Relaxed structures: Im-3m Na(100) on Pm-3m HoTl(100)

4 cells of Na(100) on 5 of HoTl(100), with [010] along [012]; the film is strained by −0.3% and −0.3% in the plane and +0.9% along its normal. The learned potential PET-MAD placed the film on the substrate, for up to three pairs of terminations. DFT then relaxed up to 6 Å on each side of the interface, with the rest of the substrate held and the rest of the film rigid, and the same atoms of each slab alone.

The interface (Ho20Na24Tl20), relaxed in r2SCAN+rVV10:
64
Lattice="3.7311 7.4621 0 -7.4621 3.7311 0 0 0 40.32" pbc="T T F"
Ho -3.737 3.723 7.4
Ho -0.006 3.723 7.4
Ho -3.737 7.454 7.4
Ho -0.006 7.454 7.4
Ho 3.725 7.454 7.4
Tl -1.867 1.864 9.156
Tl -5.598 5.595 9.156
Tl -1.867 5.595 9.156
Tl 1.864 5.595 9.156
Tl -1.867 9.326 9.156
Ho -3.734 3.729 11.18
Ho -0.003 3.729 11.18
Ho -3.734 7.46 11.18
Ho -0.003 7.46 11.18
Ho 3.728 7.46 11.18
Tl -1.866 1.865 13.076
Tl -5.597 5.597 13.076
Tl -1.866 5.597 13.076
Tl 1.865 5.597 13.076
Tl -1.866 9.328 13.076
Ho 0 0 14.942
Ho -3.731 3.731 14.942
Ho 0 3.731 14.942
Ho -3.731 7.462 14.942
Ho 0 7.462 14.942
Tl -1.871 1.882 16.801
Tl -5.586 5.574 16.8
Tl -1.892 5.584 16.799
Tl 1.863 5.599 16.793
Tl -1.841 9.331 16.791
Ho -0.018 3.749 18.645
Ho -3.738 7.448 18.651
Ho 0.011 7.484 18.665
Ho -3.704 11.159 18.654
Ho -3.745 3.708 18.807
Tl 1.885 5.59 20.379
Tl -1.789 1.87 20.483
Tl -5.675 5.569 20.457
Tl -1.897 5.664 20.465
Tl -1.851 9.227 20.572
Na -0.075 3.941 22.272
Na -3.979 7.328 22.32
Na 0.217 7.495 22.291
Na -3.643 11.012 22.316
Na -3.721 3.707 22.654
Na -1.894 7.984 24.681
Na -0.068 1.941 24.787
Na 1.843 5.714 24.86
Na -1.202 4.856 26.517
Na -4.619 6.513 26.607
Na 0.853 8.706 26.724
Na -2.723 10.51 26.821
Na -0.04 2.056 29.001
Na -3.771 3.922 29.001
Na 1.825 5.787 29.001
Na -1.906 7.653 29.001
Na -0.981 4.844 31.097
Na -4.712 6.71 31.097
Na 0.885 8.575 31.097
Na -2.847 10.441 31.097
Na -0.046 2.049 33.224
Na -3.777 3.915 33.224
Na 1.819 5.78 33.224
Na -1.912 7.646 33.224

The strained slab of Im-3m Na(100) alone (Na24), relaxed in r2SCAN+rVV10:
24
Lattice="3.7311 7.4621 0 -7.4621 3.7311 0 0 0 24" pbc="T T F"
Na -0.97 4.838 6.549
Na -4.698 6.702 6.548
Na 0.891 8.57 6.549
Na -2.838 10.437 6.547
Na -0.04 2.039 8.691
Na -3.772 3.903 8.694
Na 1.826 5.768 8.69
Na -1.907 7.637 8.693
Na -0.975 4.836 10.867
Na -4.707 6.701 10.868
Na 0.891 8.565 10.868
Na -2.843 10.432 10.869
Na -0.043 2.037 13.065
Na -3.774 3.902 13.065
Na 1.823 5.768 13.065
Na -1.908 7.633 13.065
Na -0.984 4.825 15.161
Na -4.715 6.69 15.161
Na 0.882 8.556 15.161
Na -2.849 10.421 15.161
Na -0.049 2.03 17.288
Na -3.78 3.895 17.288
Na 1.817 5.761 17.288
Na -1.915 7.626 17.288

The interface (Ho20Na24Tl20), relaxed in r2SCAN+rVV10:
64
Lattice="3.7311 7.4621 0 -7.4621 3.7311 0 0 0 40.32" pbc="T T F"
Tl -1.864 1.862 7.098
Tl -5.595 5.593 7.098
Tl -1.864 5.593 7.098
Tl 1.867 5.593 7.098
Tl -1.864 9.324 7.098
Ho 0.001 0 8.831
Ho -3.73 3.731 8.831
Ho 0.001 3.731 8.831
Ho -3.73 7.462 8.831
Ho 0.001 7.462 8.831
Tl -1.859 1.87 10.683
Tl -5.59 5.601 10.683
Tl -1.859 5.601 10.683
Tl 1.873 5.601 10.683
Tl -1.859 9.332 10.683
Ho 0 0 12.626
Ho -3.731 3.731 12.626
Ho 0 3.731 12.626
Ho -3.731 7.462 12.626
Ho 0 7.462 12.626
Tl -1.866 1.865 14.492
Tl -5.597 5.597 14.492
Tl -1.866 5.597 14.492
Tl 1.865 5.597 14.492
Tl -1.866 9.328 14.492
Ho -3.733 3.739 16.372
Ho 0.006 3.735 16.372
Ho -3.73 7.463 16.369
Ho -0.006 7.462 16.372
Ho -3.73 11.189 16.373
Tl -1.863 1.87 18.283
Tl -5.607 5.611 18.284
Tl -1.877 5.586 18.284
Tl 1.877 5.609 18.282
Tl -1.855 9.321 18.282
Ho -3.758 3.703 20.041
Ho -7.435 3.765 20.044
Ho -0.03 3.76 20.048
Ho 0.031 7.438 20.034
Ho -3.731 7.47 20.007
Na -2.144 5.46 22.638
Na -5.741 5.869 22.644
Na 2.133 5.769 22.655
Na -1.698 9.044 22.654
Na -1.863 1.881 23.232
Na -5.747 3.711 24.987
Na -0.023 5.507 24.996
Na -3.773 7.449 25.096
Na -2.835 4.456 26.898
Na -0.812 8.401 26.904
Na 0.723 2.72 26.969
Na 2.682 6.652 26.973
Na -1.93 1.83 29.263
Na -5.661 3.696 29.263
Na -0.064 5.561 29.263
Na -3.795 7.427 29.263
Na 0.86 2.753 31.359
Na -2.871 4.618 31.359
Na 2.726 6.484 31.359
Na -1.005 8.349 31.359
Na -1.936 1.823 33.486
Na -5.667 3.689 33.486
Na -0.07 5.554 33.486
Na -3.801 7.42 33.486
